Relaxed point defects in BiSnSe2I (Pnma)

Each is one defect in a periodic cell, named by the atoms that it adds and removes. Nearby atoms may have rearranged, and its site needn't be the most stable one. Unless it was free, the lattice is the bulk crystal's, which may come from another functional.

One interstitial Bi atom (Bi13I12Se24Sn12, charge +5), relaxed in r2SCAN+rVV10:
61
Lattice="10.3721 0 0 0 12.6423 0 0 0 14.7697" pbc="T T T"
Se 6.734 9.489 0.14
Se 6.656 0.965 0.283
Se 6.638 5.351 0.268
Bi 1.466 9.516 0.535
Bi 1.526 1.063 0.616
Bi 1.547 5.286 0.578
Sn 5.196 7.267 1.381
Sn 5.2 11.682 1.423
Se 10.32 7.37 1.564
Se 10.296 11.575 1.636
Se 0.026 3.179 1.709
Sn 5.221 3.137 1.85
I 3.31 0.995 3.234
I 3.328 5.33 3.172
I 2.555 9.415 3.62
Bi 5.479 9.408 3.636
I 8.606 1.072 4.076
I 9.011 5.556 4.284
I 8.757 9.324 4.303
Sn 0.275 3.098 5.474
Se 5.453 3.14 5.501
Sn 0.2 11.636 5.612
Se 5.394 7.426 5.688
Se 5.43 11.524 5.652
Sn 10.252 7.305 6.317
Bi 7.04 1.131 6.715
Bi 6.918 5.145 6.764
Se 1.543 1.039 7.114
Se 1.475 5.372 7.117
Bi 6.904 9.555 7.083
Se 1.399 9.322 7.154
Se 8.904 3.168 7.694
Bi 3.751 3.108 7.818
Se 8.91 11.634 7.861
Bi 3.629 7.351 7.988
Bi 3.659 11.654 7.959
Se 8.613 7.317 8.294
Se 5.203 1.09 9.014
Se 5.215 5.208 8.991
Se 5.07 9.542 9.167
Sn 10.323 1.086 9.394
Sn 0.039 5.179 9.638
Sn 10.25 9.569 9.569
I 2.189 3.161 10.582
I 2.045 11.626 10.627
I 2.037 7.331 10.676
I 7.142 11.623 11.316
I 7.014 7.356 11.361
I 7.095 3.161 11.454
Sn 5.101 9.527 12.675
Sn 4.988 1.111 12.774
Sn 4.945 5.202 12.771
Se 10.313 5.225 12.941
Se 10.345 9.512 12.922
Se 10.338 1.137 12.969
Bi 8.76 7.379 13.975
Bi 8.762 11.596 13.992
Bi 8.837 3.145 14.078
Se 3.507 7.411 14.162
Se 3.49 11.595 14.194
Se 3.621 3.139 14.367

One interstitial Bi atom (Bi13I12Se24Sn12, charge +3), relaxed in r2SCAN+rVV10:
61
Lattice="10.3721 0 0 0 12.6423 0 0 0 14.7697" pbc="T T T"
Se 6.707 9.481 0.138
Se 6.748 1.063 0.277
Se 6.753 5.279 0.269
Bi 1.748 9.503 0.309
Bi 1.727 1.141 0.609
Bi 1.743 5.195 0.606
Se 0.145 7.417 1.63
Se 0.148 11.506 1.639
Sn 5.363 7.33 1.66
Sn 5.376 11.623 1.668
Se 0.159 3.141 1.756
Sn 5.332 3.162 1.873
I 3.332 1.062 3.264
I 3.315 5.272 3.273
I 3.329 9.493 3.261
Bi 0.22 9.446 3.644
I 7.629 9.461 3.698
I 8.524 0.976 4.139
I 8.54 5.328 4.165
Sn 0.068 3.136 5.49
Se 5.274 3.15 5.615
Se 5.147 7.327 5.695
Se 5.152 11.6 5.698
Sn 0.035 11.63 5.947
Sn 0.034 7.31 5.968
Bi 6.757 1.067 6.754
Bi 6.747 5.281 6.758
Bi 6.648 9.491 6.773
Se 1.446 0.946 7.078
Se 1.438 5.363 7.09
Se 1.536 9.481 7.242
Se 8.841 3.152 7.749
Se 8.688 11.555 7.937
Bi 3.657 3.159 7.975
Se 8.699 7.403 7.957
Bi 3.598 7.36 8.091
Bi 3.598 11.581 8.087
Se 5.126 1.146 9.124
Se 5.126 5.217 9.137
Se 5.166 9.497 9.151
Sn 10.149 1.109 9.377
Sn 10.144 5.243 9.395
Sn 10.309 9.508 9.519
I 1.92 3.155 10.594
I 1.938 7.346 10.741
I 1.959 11.624 10.747
I 7.294 3.166 11.444
I 7.214 7.353 11.395
I 7.194 11.63 11.403
Sn 5.045 9.503 12.736
Sn 5.184 1.092 12.766
Sn 5.18 5.272 12.768
Se 10.323 9.516 12.936
Se 0.022 1.093 13.057
Se 0.027 5.272 13.058
Bi 8.787 7.359 14.054
Bi 8.78 11.598 14.058
Bi 8.895 3.157 14.165
Se 3.67 7.345 14.236
Se 3.679 11.626 14.244
Se 3.668 3.177 14.391

One interstitial Bi atom (Bi13I12Se24Sn12, charge +2, atomic moments summing to 0.7 μB), relaxed in r2SCAN+rVV10:
61
Lattice="10.3721 0 0 0 12.6423 0 0 0 14.7697" pbc="T T T"
Se 6.705 9.489 0.124
Se 6.752 1.03 0.289
Se 6.755 5.31 0.28
Bi 1.703 9.503 0.41
Bi 1.684 1.132 0.562
Bi 1.698 5.205 0.563
Se 0.143 7.318 1.628
Sn 5.333 7.35 1.647
Se 0.139 11.617 1.625
Se 0.145 3.145 1.728
Sn 5.351 11.607 1.657
Sn 5.336 3.159 1.866
I 3.309 1.074 3.226
I 3.304 5.252 3.235
I 3.262 9.484 3.348
Bi 0.113 9.456 3.675
I 7.543 9.458 3.669
I 8.491 0.999 4.133
I 8.492 5.309 4.148
Sn 0.079 3.139 5.503
Se 5.242 3.145 5.644
Se 5.162 7.31 5.691
Se 5.161 11.611 5.696
Sn 0.119 11.613 5.942
Sn 0.125 7.317 5.951
Bi 6.668 9.489 6.747
Bi 6.759 1.074 6.757
Bi 6.759 5.267 6.758
Se 1.511 1.017 7.097
Se 1.509 5.278 7.123
Se 1.537 9.483 7.252
Se 8.845 3.154 7.756
Se 8.741 7.402 7.928
Se 8.726 11.564 7.913
Bi 3.649 3.159 8.035
Bi 3.627 7.339 8.096
Bi 3.627 11.598 8.101
Se 5.201 9.494 9.129
Se 5.16 1.11 9.151
Se 5.158 5.248 9.16
Sn 10.197 1.117 9.355
Sn 10.197 5.242 9.38
Sn 10.259 9.507 9.502
I 1.973 3.154 10.675
I 1.936 7.355 10.735
I 1.958 11.617 10.746
I 7.242 7.369 11.387
I 7.218 11.619 11.387
I 7.233 3.164 11.458
Sn 5.036 9.503 12.728
Sn 5.146 1.084 12.799
Sn 5.149 5.272 12.801
Se 10.36 1.118 13
Se 10.365 5.256 13.014
Se 10.364 9.511 12.976
Bi 8.795 11.615 14.048
Bi 8.798 7.352 14.056
Bi 8.865 3.158 14.152
Se 3.641 7.392 14.231
Se 3.647 11.585 14.247
Se 3.744 3.175 14.355

One interstitial Sn atom (Bi12I12Se24Sn13, charge +4), relaxed in r2SCAN+rVV10:
61
Lattice="10.3721 0 0 0 12.6423 0 0 0 14.7697" pbc="T T T"
Se 6.652 9.486 0.072
Se 6.674 1.015 0.317
Se 6.691 5.358 0.344
Bi 1.688 9.5 0.327
Bi 1.709 1.135 0.645
Bi 1.722 5.209 0.656
Sn 5.268 7.427 1.62
Sn 5.287 11.574 1.644
Se 0.09 7.477 1.696
Se 0.089 11.441 1.704
Se 0.172 3.145 1.81
Sn 5.276 3.172 1.908
I 3.342 1.049 3.285
I 3.341 5.284 3.295
I 3.094 9.475 3.376
Sn 0.104 9.448 3.595
I 7.607 9.424 3.611
I 8.628 0.889 4.159
I 8.647 5.407 4.186
Sn 0.106 3.131 5.436
Se 5.37 3.152 5.58
Se 5.175 7.302 5.69
Se 5.184 11.624 5.674
Sn 0.112 7.456 5.96
Sn 0.123 11.481 5.958
Bi 6.834 1.06 6.732
Bi 6.816 5.277 6.746
Bi 6.674 9.491 6.71
Se 1.5 0.865 6.987
Se 1.489 5.448 6.989
Se 1.551 9.471 7.297
Se 8.907 3.151 7.723
Bi 3.7 3.141 7.911
Se 8.759 7.449 7.923
Se 8.745 11.504 7.909
Bi 3.679 7.329 8.103
Bi 3.679 11.607 8.089
Se 5.173 1.169 9.11
Se 5.169 5.162 9.123
Se 5.248 9.493 9.119
Sn 10.223 1.086 9.315
Sn 10.215 5.263 9.312
Sn 10.285 9.505 9.592
I 1.954 3.157 10.539
I 1.928 7.343 10.736
I 1.975 11.628 10.741
I 7.191 7.322 11.403
I 7.189 11.65 11.41
I 7.248 3.16 11.538
Sn 4.984 9.505 12.679
Sn 5.158 1.075 12.765
Sn 5.153 5.279 12.807
Se 10.282 9.533 12.943
Se 10.363 1.128 13.1
Se 0 5.253 13.11
Bi 8.75 7.378 14.075
Bi 8.738 11.613 14.086
Bi 8.874 3.169 14.245
Se 3.599 7.36 14.202
Se 3.601 11.609 14.233
Se 3.59 3.179 14.427

One interstitial Sn atom (Bi12I12Se24Sn13, charge +2), relaxed in r2SCAN+rVV10:
61
Lattice="10.3721 0 0 0 12.6423 0 0 0 14.7697" pbc="T T T"
Se 6.715 9.479 0.173
Se 6.779 1.092 0.276
Se 6.784 5.247 0.267
Bi 1.755 9.504 0.322
Bi 1.721 1.127 0.615
Bi 1.736 5.213 0.616
Se 0.167 7.44 1.644
Se 0.148 3.138 1.744
Sn 5.405 7.332 1.715
Se 0.171 11.481 1.657
Sn 5.413 11.613 1.717
Sn 5.355 3.157 1.862
I 3.412 9.494 3.15
I 3.325 1.058 3.271
I 3.308 5.271 3.282
Sn 0.245 9.44 3.636
I 7.676 9.471 3.717
I 8.438 1.026 4.106
I 8.453 5.292 4.127
Sn 0.054 3.14 5.497
Se 5.219 3.149 5.646
Se 5.135 7.333 5.689
Se 5.135 11.595 5.69
Sn 0.044 7.272 5.912
Sn 0.05 11.665 5.878
Bi 6.728 1.066 6.754
Bi 6.721 5.282 6.759
Bi 6.649 9.493 6.758
Se 1.452 1.004 7.102
Se 1.444 5.304 7.122
Se 1.497 9.482 7.193
Se 8.814 3.155 7.743
Se 8.692 7.392 7.94
Se 8.686 11.571 7.907
Bi 3.626 3.159 8.024
Bi 3.577 7.361 8.081
Bi 3.575 11.58 8.081
Se 5.118 1.116 9.136
Se 5.117 5.248 9.149
Se 5.143 9.497 9.146
Sn 10.141 1.111 9.364
Sn 10.134 5.243 9.389
Sn 10.254 9.511 9.455
I 1.91 3.157 10.648
I 1.919 7.36 10.725
I 1.942 11.616 10.741
I 7.326 3.165 11.406
I 7.217 7.358 11.409
I 7.199 11.622 11.421
Sn 5.188 1.097 12.793
Sn 5.188 5.27 12.79
Sn 5.064 9.501 12.762
Se 10.321 9.517 12.935
Se 0.036 1.068 13.052
Se 0.045 5.291 13.055
Bi 8.896 3.152 14.139
Bi 8.816 7.355 14.074
Bi 8.808 11.593 14.081
Se 3.714 7.33 14.27
Se 3.723 11.639 14.267
Se 3.675 3.177 14.4

One interstitial Sn atom (Bi12I12Se24Sn13, charge +3, atomic moments summing to 0.7 μB), relaxed in r2SCAN+rVV10:
61
Lattice="10.3721 0 0 0 12.6423 0 0 0 14.7697" pbc="T T T"
Se 6.673 9.483 0.156
Se 6.718 1.057 0.311
Se 6.725 5.288 0.315
Bi 1.73 9.5 0.339
Bi 1.712 1.133 0.642
Bi 1.726 5.204 0.646
Sn 5.323 7.359 1.677
Se 0.128 7.453 1.679
Se 0.127 11.463 1.686
Sn 5.335 11.604 1.696
Se 0.144 3.143 1.78
Sn 5.305 3.157 1.945
I 3.31 1.049 3.306
I 3.296 5.279 3.313
I 3.266 9.488 3.252
Sn 0.165 9.446 3.596
I 7.628 9.461 3.661
I 8.524 0.971 4.11
I 8.536 5.332 4.132
Sn 0.064 3.137 5.416
Se 5.295 3.155 5.605
Se 5.165 7.32 5.685
Se 5.168 11.61 5.681
Sn 0.103 7.367 5.925
Sn 0.114 11.57 5.91
Bi 6.792 1.066 6.728
Bi 6.78 5.283 6.738
Bi 6.675 9.495 6.73
Se 1.5 0.948 7.023
Se 1.484 5.368 7.039
Se 1.535 9.48 7.236
Se 8.87 3.155 7.708
Se 8.738 7.423 7.91
Se 8.728 11.538 7.885
Bi 3.661 3.151 7.951
Bi 3.628 7.335 8.078
Bi 3.627 11.605 8.076
Se 5.15 1.148 9.106
Se 5.147 5.203 9.119
Se 5.19 9.493 9.114
Sn 10.201 1.116 9.3
Sn 10.195 5.257 9.331
Sn 10.288 9.512 9.503
I 1.927 3.158 10.585
I 1.925 7.342 10.717
I 1.955 11.623 10.726
I 7.189 7.346 11.433
I 7.179 11.635 11.444
I 7.284 3.164 11.474
Sn 5.028 9.508 12.744
Sn 5.185 1.099 12.781
Sn 5.175 5.267 12.797
Se 10.296 9.517 12.958
Se 0.009 1.089 13.089
Se 0.014 5.273 13.09
Bi 8.783 7.359 14.107
Bi 8.773 11.593 14.112
Bi 8.877 3.155 14.2
Se 3.647 7.338 14.25
Se 3.652 11.629 14.268
Se 3.629 3.173 14.464

One interstitial Sn atom (Bi12I12Se24Sn13, charge +1, atomic moments summing to 0.6 μB), relaxed in r2SCAN+rVV10:
61
Lattice="10.3721 0 0 0 12.6423 0 0 0 14.7697" pbc="T T T"
Se 6.7 9.484 0.157
Se 6.791 1.056 0.292
Se 6.781 5.259 0.272
Bi 1.725 9.486 0.399
Bi 1.694 1.111 0.611
Bi 1.695 5.194 0.588
Se 0.138 3.145 1.729
Sn 5.376 7.345 1.692
Se 0.171 7.388 1.66
Se 0.149 11.55 1.656
Sn 5.392 11.594 1.708
Sn 5.368 3.153 1.858
I 3.39 9.481 3.216
I 3.31 1.063 3.265
I 3.313 5.25 3.253
Sn 0.17 9.457 3.607
I 7.623 9.459 3.683
I 8.431 1.027 4.107
I 8.439 5.295 4.124
Sn 0.07 3.153 5.501
Se 5.209 3.145 5.659
Se 5.141 7.325 5.684
Se 5.141 11.611 5.684
Sn 0.108 7.333 5.907
Sn 0.114 11.617 5.871
Bi 6.658 9.489 6.734
Bi 6.736 1.063 6.751
Bi 6.726 5.27 6.755
Se 1.488 1.047 7.092
Se 1.477 5.288 7.119
Se 1.514 9.486 7.228
Se 8.816 3.167 7.739
Se 8.716 7.412 7.912
Se 8.717 11.57 7.887
Bi 3.622 3.151 8.051
Bi 3.605 7.356 8.091
Bi 3.602 11.608 8.089
Se 5.172 9.507 9.131
Se 5.15 1.096 9.151
Se 5.135 5.265 9.156
Sn 10.168 1.122 9.329
Sn 10.16 5.253 9.366
Sn 10.217 9.516 9.462
I 1.933 3.168 10.686
I 1.919 7.36 10.719
I 1.933 11.614 10.731
I 7.288 3.166 11.419
I 7.217 7.365 11.413
I 7.225 11.611 11.407
Sn 5.151 1.088 12.844
Sn 5.161 5.259 12.82
Sn 5.03 9.498 12.763
Se 0.027 1.076 13.031
Se 0.022 5.281 13.04
Se 10.354 9.494 12.977
Bi 8.883 3.153 14.135
Bi 8.819 7.362 14.083
Bi 8.808 11.616 14.069
Se 3.681 7.358 14.256
Se 3.687 11.61 14.278
Se 3.74 3.145 14.382

I in place of one Bi atom (Bi11I13Se24Sn12, charge +2), loosely relaxed in r2SCAN+rVV10:
60
Lattice="10.3721 0 0 0 12.6423 0 0 0 14.7697" pbc="T T T"
Se 6.651 1.077 0.292
Se 6.642 5.267 0.296
Se 6.636 9.513 0.294
Bi 1.487 5.293 0.615
Bi 1.451 9.488 0.643
I 1.084 1.097 0.767
Se 0.027 7.35 1.713
Sn 5.192 3.12 1.804
Sn 5.181 11.609 1.81
Sn 5.121 7.361 1.946
Se 10.073 3.302 1.987
Se 10 11.312 2.005
I 2.995 1.051 3.255
I 3.222 5.287 3.319
I 3.218 9.474 3.315
I 8.568 5.046 3.651
I 8.548 9.626 3.677
I 8.558 1.029 4.246
Se 5.315 3.047 5.619
Sn 0.259 3.108 5.646
Sn 0.379 7.359 5.637
Se 5.346 7.363 5.582
Se 5.304 11.661 5.63
Sn 0.285 11.606 5.654
Bi 6.879 5.252 6.611
Bi 6.875 9.524 6.631
Bi 6.859 1.062 6.811
Se 1.586 1.048 7.135
Se 1.648 5.334 7.109
Se 1.649 9.414 7.101
Se 8.874 7.367 7.657
Se 8.94 3.214 7.813
Se 8.943 11.509 7.798
Bi 3.751 3.132 8.004
Bi 3.768 7.347 8.022
Bi 3.751 11.571 8.022
Se 5.404 5.248 8.987
Se 5.4 9.515 9.002
Se 5.19 1.066 9.166
Sn 10.3 5.324 9.302
Sn 10.305 9.448 9.306
Sn 10.314 1.072 9.386
I 2.002 3.187 10.663
I 2.262 7.368 10.719
I 2.015 11.571 10.677
I 7.218 3.162 11.413
I 7.176 7.387 11.441
I 7.183 11.605 11.433
Sn 4.937 5.273 12.901
Sn 4.93 9.549 12.907
Sn 4.858 1.079 12.962
Se 10.288 5.307 13.034
Se 10.272 9.496 13.036
Se 10.284 1.087 13.179
Bi 8.555 3.256 14.087
Bi 8.705 7.37 14.084
Bi 8.569 11.48 14.099
Se 3.589 3.209 14.349
Se 3.546 7.375 14.439
Se 3.563 11.582 14.373

I in place of one Bi atom (Bi11I13Se24Sn12, charge -2), loosely relaxed in r2SCAN+rVV10:
60
Lattice="10.3721 0 0 0 12.6423 0 0 0 14.7697" pbc="T T T"
Se 6.857 5.49 0.447
Se 6.898 9.408 0.367
Se 6.801 1.09 0.539
Bi 1.605 5.21 0.735
Bi 1.52 9.603 0.798
Se 0.217 3.083 1.726
Se 0.034 7.368 1.738
Se 10.264 11.497 1.843
Sn 5.366 7.438 1.892
Sn 5.35 3.197 1.965
Sn 5.476 11.69 2.1
I 3.369 1.046 2.925
I 3.215 5.271 3.425
I 3.115 9.538 3.473
I 8.381 1.059 4.117
I 8.317 5.234 4.075
I 8.329 9.411 4.147
Sn 0.072 11.502 5.435
Sn 0.071 3.168 5.453
Sn 0.146 7.318 5.47
Se 5.179 3.087 5.637
Se 5.242 11.555 5.636
Se 5.155 7.357 5.675
Bi 6.69 5.253 6.735
Bi 6.719 1.054 6.786
Bi 6.706 9.462 6.791
Se 1.486 1.047 6.931
Se 1.435 9.421 7.019
Se 1.465 5.251 7.057
Se 8.813 7.31 7.644
Se 8.784 3.172 7.682
Se 8.796 11.558 7.682
Bi 3.535 11.544 7.942
Bi 3.543 3.125 8.002
Bi 3.544 7.337 8.044
Se 5.04 1.03 9.124
Se 5.083 5.261 9.135
Sn 10.198 1.049 9.164
Sn 10.106 9.441 9.242
Se 5.029 9.503 9.151
Sn 10.128 5.282 9.265
I 1.809 11.527 10.51
I 1.905 3.124 10.638
I 1.842 7.366 10.677
I 7.504 7.4 11.249
I 7.12 11.585 11.472
I 7.105 3.172 11.567
Se 9.913 1.25 12.794
Sn 5.175 9.432 12.999
Sn 5.148 1.114 13.077
Se 0.066 5.215 13.096
Sn 5.138 5.38 13.067
Se 0.051 9.613 13.092
I 1.781 0.465 13.814
Bi 8.897 7.399 14.076
Bi 8.803 11.55 14.296
Bi 8.879 3.286 14.426
Se 3.883 3.38 14.449
Se 3.686 7.446 14.536
Se 4.021 11.391 14.599

I in place of one Bi atom (Bi11I13Se24Sn12, charge -4), loosely relaxed in r2SCAN+rVV10:
60
Lattice="10.3721 0 0 0 12.6423 0 0 0 14.7697" pbc="T T T"
I 1.957 0.647 0.012
Se 6.892 5.479 0.298
Se 6.988 9.204 0.306
Se 6.452 1.052 0.371
Bi 1.504 5.188 0.793
Bi 1.321 9.999 0.771
Se 10.356 7.546 1.632
Se 10.285 3.18 1.711
Se 9.72 11.574 1.735
Sn 5.396 7.353 1.758
Sn 5.525 11.533 1.846
Sn 5.363 3.202 1.893
I 3.682 1.031 3.264
I 3.025 5.187 3.546
I 2.857 9.675 3.521
I 8.313 1.125 4.115
I 8.444 5.32 4.169
I 8.43 9.419 4.276
Sn 0.321 7.362 5.413
Sn 0.14 3.143 5.549
Sn 0.169 11.592 5.538
Se 5.319 3.2 5.696
Se 5.28 7.387 5.677
Se 5.332 11.505 5.709
Bi 6.836 1.08 6.82
Bi 6.803 5.3 6.823
Bi 6.793 9.495 6.905
Se 1.593 1.062 7.01
Se 1.502 5.208 7.064
Se 1.485 9.556 7.068
Se 9.05 7.367 7.648
Se 8.84 3.156 7.789
Se 8.865 11.628 7.763
Bi 3.623 3.152 8.012
Bi 3.582 7.355 7.959
Bi 3.612 11.592 8.007
Se 5.142 1.079 9.144
Se 5.078 5.348 9.155
Se 5.009 9.435 9.182
Sn 10.17 5.356 9.324
Sn 10.162 9.468 9.313
Sn 10.319 1.098 9.461
I 2.045 3.124 10.707
I 1.879 7.398 10.681
I 1.997 11.625 10.679
I 7.834 7.282 10.989
I 6.939 11.38 11.298
I 6.772 3.271 11.571
Se 9.797 1.146 12.503
Sn 5.302 9.007 12.908
Sn 5.05 5.447 13.013
Se 0.004 9.741 13.009
Sn 4.359 0.869 13.147
Se 0.125 5.081 13.061
Bi 8.646 11.731 13.932
Bi 8.973 7.419 14.005
Bi 8.84 3.152 14.132
Se 4.159 10.943 14.289
Se 3.774 3.525 14.453
Se 3.524 7.452 14.637

I in place of one Bi atom (Bi11I13Se24Sn12, charge +3, atomic moments summing to 0.7 μB), relaxed in r2SCAN+rVV10:
60
Lattice="10.3721 0 0 0 12.6423 0 0 0 14.7697" pbc="T T T"
Se 6.628 1.076 0.337
Se 6.621 5.253 0.296
Se 6.622 9.487 0.289
Bi 1.451 5.302 0.637
Bi 1.46 9.485 0.641
I 1.056 1.087 0.762
Sn 5.094 3.129 1.679
Se 0.028 7.384 1.7
Sn 5.137 11.601 1.764
Sn 5.104 7.366 1.952
Se 9.966 3.485 2.063
Se 9.985 11.259 2.054
I 3.062 1.061 3.206
I 3.234 5.259 3.31
I 3.207 9.471 3.319
I 8.511 5.125 3.585
I 8.507 9.641 3.598
I 8.61 1.049 4.241
Se 5.341 3.053 5.617
Se 5.375 7.355 5.585
Se 5.329 11.654 5.625
Sn 0.281 3.105 5.699
Sn 0.42 7.356 5.652
Sn 0.31 11.594 5.686
Bi 6.887 5.246 6.655
Bi 6.883 9.523 6.65
Bi 6.883 1.06 6.792
Se 1.586 1.046 7.148
Se 1.67 5.341 7.135
Se 1.669 9.407 7.123
Se 8.899 7.361 7.668
Se 8.955 11.504 7.82
Se 8.952 3.213 7.855
Bi 3.772 3.121 8.007
Bi 3.776 7.348 8.04
Bi 3.775 11.57 8.03
Se 5.414 5.24 9.002
Se 5.426 9.523 9.012
Se 5.223 1.06 9.164
Sn 10.303 5.334 9.325
Sn 10.305 9.442 9.316
Sn 10.312 1.069 9.419
I 2.021 3.163 10.66
I 2.02 11.56 10.673
I 2.29 7.367 10.75
I 7.234 7.382 11.389
I 7.15 3.155 11.456
I 7.166 11.616 11.457
Sn 4.937 5.288 12.892
Sn 4.926 9.522 12.89
Sn 4.897 1.07 12.967
Se 10.292 5.289 13.033
Se 10.271 9.474 13.03
Se 10.248 1.061 13.18
Bi 8.672 7.362 14.046
Bi 8.562 3.261 14.1
Bi 8.567 11.455 14.109
Se 3.54 3.218 14.228
Se 3.578 11.566 14.301
Se 3.531 7.379 14.438

I in place of one Bi atom (Bi11I13Se24Sn12, charge +1, atomic moments summing to 0.7 μB), relaxed in r2SCAN+rVV10:
60
Lattice="10.3721 0 0 0 12.6423 0 0 0 14.7697" pbc="T T T"
Se 6.638 1.132 0.329
Se 6.712 5.322 0.371
Se 6.622 9.539 0.398
Bi 1.541 5.371 0.618
Bi 1.508 9.54 0.566
I 1.228 1.326 0.794
Se 0.042 7.407 1.695
Sn 5.22 3.203 1.782
Se 10.164 11.227 1.836
Sn 5.178 11.677 1.824
Sn 5.17 7.42 1.942
Se 10.177 3.371 1.971
I 3.035 1.131 3.316
I 3.155 5.322 3.34
I 3.175 9.513 3.268
I 8.548 5.1 3.798
I 8.521 0.943 4.099
I 8.456 9.358 4.122
Sn 0.302 7.295 5.547
Sn 0.198 11.511 5.509
Se 5.276 3.046 5.59
Sn 0.264 3.072 5.581
Se 5.288 7.341 5.62
Se 5.287 11.523 5.629
Bi 6.832 5.208 6.632
Bi 6.835 1.01 6.72
Bi 6.84 9.445 6.735
Se 1.634 9.388 7.033
Se 1.589 1.009 7.067
Se 1.622 5.215 7.076
Se 8.89 3.133 7.716
Se 8.902 7.284 7.672
Se 8.934 11.528 7.737
Bi 3.71 3.089 8.007
Bi 3.708 7.32 8.026
Bi 3.707 11.525 8.021
Se 5.36 5.22 9.005
Se 5.238 1.025 9.103
Se 5.216 9.464 9.119
Sn 10.316 9.417 9.227
Sn 10.281 1.03 9.253
Sn 10.293 5.243 9.257
I 2.052 3.135 10.673
I 2.079 7.308 10.7
I 1.984 11.55 10.669
I 7.261 3.162 11.454
I 7.17 7.46 11.453
I 7.095 11.636 11.522
Sn 4.94 1.12 12.904
Sn 5.027 5.349 12.938
Sn 4.999 9.612 12.926
Se 10.275 5.346 13.043
Se 10.235 9.556 12.989
Se 10.338 1.137 13.235
Bi 8.615 3.287 14.131
Bi 8.726 7.426 14.112
Bi 8.692 11.532 14.233
Se 3.657 3.326 14.307
Se 3.62 7.355 14.429
Se 3.553 11.694 14.394

I in place of one Bi atom (Bi11I13Se24Sn12, charge -1, atomic moments summing to 0.7 μB), loosely relaxed in r2SCAN+rVV10:
60
Lattice="10.3721 0 0 0 12.6423 0 0 0 14.7697" pbc="T T T"
Se 6.9 9.408 0.445
Se 6.807 1.098 0.552
Se 6.902 5.464 0.581
Bi 1.597 5.209 0.7
Bi 1.551 9.602 0.752
Se 0.22 3.118 1.733
Se 0.081 7.381 1.743
Se 10.323 11.482 1.824
Sn 5.326 7.451 1.896
Sn 5.334 3.184 1.984
Sn 5.469 11.708 2.165
I 3.343 1.056 2.911
I 3.226 5.287 3.375
I 3.15 9.54 3.418
I 8.38 1.049 4.069
I 8.315 5.235 4.078
I 8.307 9.406 4.127
Sn 0.067 11.512 5.44
Sn 0.062 3.154 5.458
Sn 0.101 7.322 5.483
Se 5.158 3.092 5.629
Se 5.196 11.556 5.627
Se 5.14 7.352 5.666
Bi 6.705 1.05 6.745
Bi 6.678 5.254 6.724
Bi 6.691 9.465 6.757
Se 1.476 1.033 6.933
Se 1.45 5.248 7.038
Se 1.434 9.431 7.01
Se 8.767 3.158 7.673
Se 8.775 7.321 7.659
Se 8.782 11.559 7.665
Bi 3.53 3.123 7.99
Bi 3.529 7.334 8.039
Bi 3.536 11.546 7.956
Se 5.059 1.045 9.099
Se 5.067 5.253 9.125
Se 5.043 9.492 9.132
Sn 10.182 1.044 9.15
Sn 10.135 5.264 9.243
Sn 10.106 9.449 9.213
I 1.815 11.509 10.487
I 1.889 3.124 10.619
I 1.839 7.361 10.665
I 7.354 7.39 11.355
I 7.134 11.605 11.469
I 7.089 3.205 11.57
Se 9.936 1.202 12.822
Sn 5.255 9.468 13.021
Sn 5.168 1.084 13.078
Se 0.036 5.232 13.083
Se 0.013 9.59 13.077
Sn 5.278 5.357 13.202
I 1.826 0.519 13.857
Bi 8.906 7.41 14.129
Bi 8.795 11.54 14.318
Bi 8.884 3.276 14.423
Se 3.891 3.384 14.421
Se 3.749 7.416 14.435
Se 4.051 11.413 14.615

I in place of one Bi atom (Bi11I13Se24Sn12, charge -3, atomic moments summing to 0.7 μB), loosely relaxed in r2SCAN+rVV10:
60
Lattice="10.3721 0 0 0 12.6423 0 0 0 14.7697" pbc="T T T"
Se 6.906 5.517 0.431
Se 7.021 9.322 0.516
Se 6.723 1.08 0.557
Bi 1.543 5.137 0.771
Bi 1.54 9.672 0.823
Se 0.059 3.049 1.683
Se 0.031 7.384 1.719
Se 10.318 11.627 1.806
Sn 5.392 7.39 1.94
Sn 5.387 3.202 1.952
Sn 5.537 11.612 2.075
I 3.413 1.041 2.861
I 3.099 5.224 3.492
I 3.064 9.54 3.531
I 8.337 5.256 4.081
I 8.368 1.069 4.151
I 8.378 9.437 4.163
Sn 0.219 7.331 5.444
Sn 0.087 3.181 5.502
Sn 0.091 11.527 5.468
Se 5.249 11.577 5.638
Se 5.201 3.098 5.652
Se 5.187 7.365 5.666
Bi 6.722 5.265 6.732
Bi 6.738 1.062 6.802
Bi 6.729 9.492 6.777
Se 1.499 1.064 6.966
Se 1.437 9.447 7.023
Se 1.471 5.259 7.06
Se 8.855 7.34 7.599
Se 8.783 3.183 7.722
Se 8.796 11.567 7.711
Bi 3.547 3.145 7.999
Bi 3.55 7.359 8.005
Bi 3.547 11.553 7.953
Se 5.038 1.042 9.13
Se 5.079 5.307 9.113
Se 5.053 9.492 9.137
Sn 10.215 1.065 9.248
Sn 10.1 5.347 9.3
Sn 10.092 9.432 9.269
I 1.852 11.547 10.512
I 1.901 3.133 10.619
I 1.868 7.38 10.672
I 7.726 7.368 11.105
I 6.898 3.294 11.53
I 7.006 11.47 11.514
Se 9.632 1.18 12.597
Se 0.09 5.184 13.085
Sn 5.146 5.473 13.092
Se 0.093 9.674 13.107
Sn 4.874 1.033 13.158
Sn 5.274 9.269 13.174
I 1.847 0.781 13.847
Bi 8.962 7.414 14.075
Bi 8.818 3.233 14.276
Bi 8.831 11.619 14.258
Se 3.905 3.488 14.452
Se 4.071 11.215 14.605
Se 3.617 7.419 14.686
